Relaxed structures: Ag(111) on HfO2(101) (tetragonal zirconia structure)

The metal film is strained to fit the substrate, and the learned potential PET-MAD placed it. DFT then relaxed the substrate's upper half and the film's two nearest planes, with the rest of the film rigid.

The substrate's slab alone (12 Hf and 24 O atoms), relaxed in r2SCAN+rVV10:
36
Lattice="0 -7.1372 0 6.2853 -3.5686 0 0 0 28.5576" pbc="T T F"
O 5.249 -9.108 5.5
O 5.249 -5.54 5.5
O 1.784 -7.182 5.749
O 1.784 -3.613 5.749
Hf 4.037 -7.074 6.448
Hf 0.816 -5.418 6.359
Hf 4.037 -3.506 6.448
Hf 0.816 -1.849 6.359
O 3.204 -8.916 7.045
O 3.204 -5.347 7.045
O 5.906 -7.262 7.266
O 5.906 -3.693 7.266
O 1.049 -5.47 8.417
O 1.049 -1.901 8.417
O 3.783 -7.137 8.719
O 3.783 -3.569 8.719
Hf 6.078 -7.137 9.303
Hf 2.936 -5.353 9.303
Hf 6.078 -3.569 9.303
Hf 2.936 -1.784 9.303
O 5.194 -8.926 9.901
O 5.194 -5.357 9.901
O 1.674 -7.254 10.186
O 1.674 -3.685 10.186
O 3.089 -5.475 11.343
O 3.089 -1.906 11.343
O 5.811 -7.138 11.559
O 5.811 -3.57 11.559
Hf 4.963 -8.871 12.152
Hf 1.898 -7.2 12.246
Hf 4.963 -5.303 12.152
Hf 1.898 -3.631 12.246
O 0.933 -5.398 12.861
O 0.933 -1.83 12.861
O 3.761 -7.31 13.096
O 3.761 -3.742 13.096

The strained film alone (28 Ag atoms), relaxed in r2SCAN+rVV10:
28
Lattice="0 -7.1372 0 6.2853 -3.5686 0 0 0 28.5576" pbc="T T F"
Ag 5.993 -8.201 15.084
Ag 3.299 -7.691 15.084
Ag 0.605 -7.181 15.084
Ag 5.095 -5.652 15.084
Ag 2.401 -5.142 15.084
Ag 4.197 -3.103 15.084
Ag 1.503 -2.593 15.084
Ag 5.68 -9.752 17.563
Ag 4.782 -7.204 17.563
Ag 2.088 -6.694 17.563
Ag 3.884 -4.654 17.563
Ag 1.19 -4.145 17.563
Ag 2.986 -2.105 17.563
Ag 0.292 -1.596 17.563
Ag 4.452 -8.745 20.017
Ag 6.248 -6.706 20.017
Ag 3.555 -6.196 20.017
Ag 0.861 -5.687 20.017
Ag 5.35 -4.157 20.017
Ag 2.657 -3.647 20.017
Ag 1.759 -1.098 20.017
Ag 5.949 -8.236 22.37
Ag 3.255 -7.726 22.37
Ag 0.562 -7.216 22.37
Ag 5.051 -5.687 22.37
Ag 2.357 -5.177 22.37
Ag 4.153 -3.138 22.37
Ag 1.459 -2.628 22.37
